Relaxed structures: Pm-3m CuAu3(100) on P4/nmm BiOF(001)

4 cells of CuAu3(100) on 5 of BiOF(001), with [001] along [120]; the film is strained by +4.3% and +4.3% in the plane and −6.4% along its normal. The learned potential PET-MAD placed the film on the substrate, for up to three pairs of terminations. DFT then relaxed up to 6 Å on each side of the interface, with the rest of the substrate held and the rest of the film rigid, and the same atoms of each slab alone.

The interface (36 Au, 30 Bi, 12 Cu, 30 F and 30 O atoms), relaxed in r2SCAN+rVV10:
138
Lattice="3.7289 7.4578 0 -7.4578 3.7289 0 0 0 40.96" pbc="T T F"
F -5.457 3.902 6.512
F -1.728 3.902 6.512
F -5.457 7.631 6.512
F -1.728 7.631 6.512
F 2.001 7.631 6.512
Bi -0.102 1.746 7.336
Bi -3.831 5.475 7.336
Bi -0.102 5.475 7.336
Bi -3.831 9.204 7.336
Bi -0.102 9.204 7.336
O -1.885 1.847 8.644
O -3.744 3.707 8.643
O -0.016 3.707 8.643
O -5.613 5.576 8.644
O -1.885 5.576 8.644
O 1.844 5.576 8.644
O -3.744 7.436 8.643
O -0.016 7.436 8.643
O 3.713 7.435 8.643
O -1.885 9.305 8.644
Bi -5.639 3.669 9.932
Bi -1.91 3.669 9.932
Bi 1.819 3.669 9.932
Bi -1.91 7.398 9.932
Bi 1.819 7.398 9.932
F -3.68 1.938 10.805
F 0.049 1.938 10.805
F -3.68 5.666 10.805
F 0.049 5.666 10.805
F -3.68 9.395 10.805
F -5.593 3.729 12.685
F -1.864 3.729 12.685
F 1.864 3.729 12.685
F -1.864 7.458 12.685
F 1.864 7.458 12.685
Bi -3.729 1.864 13.535
Bi 0 1.864 13.535
Bi -3.729 5.593 13.535
Bi 0 5.593 13.535
Bi -3.729 9.322 13.535
O 0 0 14.832
O -1.864 1.864 14.832
O -3.729 3.729 14.832
O 0 3.729 14.832
O -5.593 5.593 14.832
O -1.864 5.593 14.832
O 1.864 5.593 14.832
O -3.729 7.458 14.832
O 0 7.458 14.832
O -1.864 9.322 14.832
Bi -5.593 3.729 16.13
Bi -1.864 3.729 16.13
Bi 1.864 3.729 16.13
Bi -1.864 7.458 16.13
Bi 1.864 7.458 16.13
F -3.729 1.864 16.98
F 0 1.864 16.98
F -3.729 5.593 16.98
F 0 5.593 16.98
F -3.729 9.322 16.98
F -1.813 3.695 18.846
F -1.847 7.58 18.838
F -5.679 3.717 18.873
F 1.777 3.692 18.862
F 1.875 7.514 18.866
Bi -0.04 1.919 19.72
Bi -3.784 5.617 19.711
Bi -0.029 5.582 19.727
Bi -0.044 9.298 19.697
Bi -3.763 9.407 19.721
O -1.896 5.624 20.947
O -3.769 7.49 20.926
O -1.905 1.885 20.993
O -0.037 3.748 21.044
O -3.775 3.751 20.974
O -5.637 5.604 21.036
O 1.833 5.631 21.013
O -0.036 7.472 21
O -1.903 9.352 21.026
O -0.033 0.037 21.096
Bi -5.576 3.741 22.275
Bi -1.935 3.726 22.313
Bi 1.891 3.78 22.329
Bi -1.973 7.451 22.28
Bi 1.785 7.518 22.308
F -3.717 5.785 22.936
F -3.603 1.991 23.038
F -3.79 9.01 23.065
F -0.561 2 23.335
F 0.143 5.604 23.258
Au -0.933 8.498 25.249
Au -2.584 4.838 25.285
Cu -0.029 5.851 25.28
Au -5.835 6.424 25.273
Au -3.944 10.465 25.263
Cu -1.164 1.869 25.365
Cu -5.159 3.81 25.63
Cu -3.372 7.502 25.636
Au 1.298 7.549 26.876
Au -3.191 2.783 27.049
Au -0.512 3.845 26.968
Au 2.114 4.873 26.985
Au 0.39 1.059 27.313
Au -1.475 6.617 27.283
Au -4.256 5.655 27.394
Au -2.44 9.408 27.368
Cu -1.474 1.959 29.013
Au 1.278 3.016 29.015
Au -2.333 4.663 29.032
Cu 0.401 5.706 28.985
Au 3.053 6.621 29.012
Au -0.433 8.491 29.017
Cu -5.172 3.784 29.058
Cu -3.383 7.571 29.063
Au 0.39 1.031 30.914
Au -3.338 2.896 30.914
Au -0.54 3.829 30.912
Au 2.255 4.76 30.914
Au -4.269 5.694 30.912
Au -1.474 6.625 30.914
Au 1.324 7.558 30.912
Au -2.405 9.422 30.912
Cu -1.469 1.968 32.83
Au 1.323 2.895 32.776
Cu -5.198 3.833 32.83
Au -2.406 4.759 32.776
Cu 0.396 5.697 32.83
Au 3.188 6.624 32.776
Cu -3.333 7.562 32.83
Au -0.541 8.488 32.776
Au 0.395 1.031 34.613
Au -3.334 2.896 34.613
Au -0.536 3.835 34.612
Au 2.259 4.76 34.613
Au -4.265 5.699 34.612
Au -1.47 6.625 34.613
Au 1.328 7.564 34.612
Au -2.401 9.428 34.612

The strained slab of Pm-3m CuAu3(100) alone (36 Au and 12 Cu atoms), relaxed in r2SCAN+rVV10:
48
Lattice="3.7289 7.4578 0 -7.4578 3.7289 0 0 0 23.04" pbc="T T F"
Au 1.539 3.514 6.819
Au 2.851 6.138 6.821
Au -2.442 4.883 6.939
Au -0.635 8.497 6.941
Cu -1.94 2.23 6.998
Cu -4.869 3.695 6.999
Cu 0.236 5.806 7.18
Cu -3.306 7.576 7.178
Au 0.327 1.099 7.781
Au -0.588 3.736 8.751
Au -4.468 5.68 8.754
Au -1.538 6.688 8.845
Au 1.397 7.704 8.752
Au -2.488 9.643 8.754
Au -3.404 2.961 8.967
Au 2.183 4.827 9.178
Au 1.17 2.783 10.634
Au 3.21 6.861 10.635
Cu -1.515 2.017 10.679
Cu -5.291 3.905 10.68
Au -2.455 4.854 10.667
Cu 0.267 5.786 10.678
Cu -3.347 7.596 10.671
Au -0.621 8.521 10.666
Au -0.606 3.891 12.549
Au -4.335 5.756 12.549
Au 1.259 7.62 12.549
Au -2.47 9.485 12.549
Au 0.325 1.093 12.551
Au -3.404 2.958 12.551
Au 2.189 4.822 12.551
Au -1.54 6.687 12.551
Au 1.258 2.957 14.413
Au -2.471 4.821 14.413
Au 3.122 6.686 14.413
Au -0.607 8.55 14.413
Cu -1.534 2.031 14.467
Cu -5.263 3.895 14.467
Cu 0.33 5.76 14.467
Cu -3.399 7.624 14.467
Au -0.602 3.897 16.249
Au -4.331 5.761 16.249
Au 1.263 7.626 16.249
Au -2.466 9.49 16.249
Au 0.329 1.093 16.25
Au -3.4 2.958 16.25
Au 2.194 4.822 16.25
Au -1.535 6.687 16.25

The interface (36 Au, 30 Bi, 12 Cu, 30 F and 30 O atoms), relaxed in r2SCAN+rVV10:
138
Lattice="3.7289 7.4578 0 -7.4578 3.7289 0 0 0 43.2" pbc="T T F"
F -5.457 3.902 7.461
F -1.728 3.902 7.461
F -5.457 7.631 7.461
F -1.728 7.631 7.461
F 2.001 7.631 7.461
Bi -0.102 1.746 8.284
Bi -3.831 5.475 8.284
Bi -0.102 5.475 8.284
Bi -3.831 9.204 8.284
Bi -0.102 9.204 8.284
O -1.885 1.847 9.593
O -3.744 3.707 9.592
O -0.016 3.707 9.592
O -5.613 5.576 9.593
O -1.885 5.576 9.593
O 1.844 5.576 9.593
O -3.744 7.436 9.592
O -0.016 7.436 9.592
O 3.713 7.435 9.592
O -1.885 9.305 9.593
Bi -5.639 3.669 10.881
Bi -1.91 3.669 10.881
Bi 1.819 3.669 10.881
Bi -1.91 7.398 10.881
Bi 1.819 7.398 10.881
F -3.68 1.938 11.754
F 0.049 1.938 11.754
F -3.68 5.666 11.754
F 0.049 5.666 11.754
F -3.68 9.395 11.754
F -5.593 3.729 13.634
F -1.864 3.729 13.634
F 1.864 3.729 13.634
F -1.864 7.458 13.634
F 1.864 7.458 13.634
Bi -3.729 1.864 14.484
Bi 0 1.864 14.484
Bi -3.729 5.593 14.484
Bi 0 5.593 14.484
Bi -3.729 9.322 14.484
O 0 0 15.781
O -1.864 1.864 15.781
O -3.729 3.729 15.781
O 0 3.729 15.781
O -5.593 5.593 15.781
O -1.864 5.593 15.781
O 1.864 5.593 15.781
O -3.729 7.458 15.781
O 0 7.458 15.781
O -1.864 9.322 15.781
Bi -5.593 3.729 17.079
Bi -1.864 3.729 17.079
Bi 1.864 3.729 17.079
Bi -1.864 7.458 17.079
Bi 1.864 7.458 17.079
F -3.729 1.864 17.928
F 0 1.864 17.928
F -3.729 5.593 17.928
F 0 5.593 17.928
F -3.729 9.322 17.928
F -5.591 3.729 19.808
F -1.855 3.726 19.81
F 1.867 3.756 19.81
F -1.867 7.465 19.806
F 1.887 7.468 19.811
Bi -3.728 1.87 20.65
Bi -3.737 9.319 20.65
Bi -0.007 1.862 20.651
Bi -3.731 5.59 20.651
Bi -0.003 5.593 20.651
O -0.003 0.007 21.945
O -3.725 3.727 21.943
O -0.003 3.736 21.942
O -5.594 5.593 21.933
O -1.869 5.592 21.936
O 1.86 5.596 21.948
O -3.73 7.456 21.935
O 0 7.461 21.934
O -1.86 9.325 21.929
O -1.86 1.87 21.952
Bi -5.618 3.718 23.231
Bi -1.863 3.739 23.212
Bi -5.589 7.436 23.229
Bi 1.847 7.443 23.228
Bi -1.869 7.479 23.23
F 0.08 1.924 23.999
F -3.757 5.6 23.99
F -0.038 5.639 23.992
F -3.665 9.338 23.96
F -0.002 9.273 23.997
Au -3.747 4.811 26.449
Au -2.772 2.035 26.45
Au 0.006 2.989 26.461
Au -6.522 3.862 26.474
Au -0.949 5.792 26.455
Au 1.89 6.71 26.466
Au -4.684 7.65 26.468
Au -1.897 8.55 26.478
Au -0.933 1.121 28.286
Au -4.642 2.967 28.284
Cu -1.872 3.902 28.255
Au 0.912 4.841 28.285
Cu -5.595 5.764 28.276
Au -2.807 6.675 28.283
Cu -0.004 7.634 28.277
Cu -3.736 9.494 28.306
Au -2.799 2.036 30.136
Au -0.005 2.972 30.133
Au -6.528 3.903 30.116
Au -3.734 4.833 30.137
Au -0.938 5.765 30.134
Au 1.857 6.699 30.118
Au -4.664 7.628 30.116
Au -1.868 8.563 30.114
Au -0.934 1.104 32.004
Au -4.663 2.968 32.004
Cu -1.873 3.903 32.021
Au 0.931 4.833 32.004
Cu -5.601 5.767 32.021
Au -2.798 6.697 32.004
Cu -0.008 7.632 32.021
Cu -3.737 9.496 32.021
Au -2.795 2.04 33.896
Au -0.005 2.97 33.895
Au -6.524 3.905 33.896
Au -3.734 4.835 33.895
Au -0.931 5.769 33.896
Au 1.859 6.699 33.895
Au -4.66 7.633 33.896
Au -1.869 8.564 33.895
Cu -1.865 3.909 35.558
Cu -5.594 5.774 35.558
Cu -0.001 7.638 35.558
Cu -3.73 9.503 35.558
Au -0.934 1.1 35.804
Au -4.663 2.965 35.804
Au 0.931 4.829 35.804
Au -2.798 6.694 35.804

The strained slab of Pm-3m CuAu3(100) alone (36 Au and 12 Cu atoms), relaxed in r2SCAN+rVV10:
48
Lattice="3.7289 7.4578 0 -7.4578 3.7289 0 0 0 22.4" pbc="T T F"
Au -2.8 2.042 6.536
Au -0.003 2.974 6.536
Au -6.528 3.907 6.536
Au -3.732 4.838 6.536
Au -0.935 5.771 6.536
Au 1.861 6.703 6.536
Au -4.664 7.636 6.536
Au -1.868 8.567 6.536
Cu -1.868 3.907 8.348
Cu -5.597 5.771 8.348
Cu -0.003 7.636 8.348
Cu -3.732 9.5 8.348
Au -0.935 1.109 8.362
Au -4.664 2.974 8.362
Au 0.929 4.838 8.362
Au -2.8 6.703 8.362
Au -2.8 2.041 10.201
Au -0.005 2.974 10.201
Au -6.529 3.906 10.201
Au -3.734 4.839 10.201
Au -0.935 5.77 10.201
Au 1.859 6.703 10.201
Au -4.664 7.635 10.201
Au -1.87 8.568 10.201
Au -0.934 1.108 12.081
Au -4.663 2.973 12.081
Cu -1.873 3.907 12.098
Au 0.93 4.837 12.081
Cu -5.602 5.772 12.098
Au -2.799 6.702 12.081
Cu -0.008 7.636 12.098
Cu -3.737 9.501 12.098
Au -2.796 2.044 13.973
Au -0.005 2.975 13.972
Au -6.525 3.909 13.973
Au -3.734 4.839 13.972
Au -0.931 5.773 13.973
Au 1.859 6.704 13.972
Au -4.66 7.638 13.973
Au -1.87 8.568 13.972
Cu -1.865 3.914 15.635
Cu -5.594 5.778 15.635
Cu -0.001 7.643 15.635
Cu -3.73 9.507 15.635
Au -0.934 1.105 15.881
Au -4.663 2.969 15.881
Au 0.93 4.833 15.881
Au -2.799 6.698 15.881
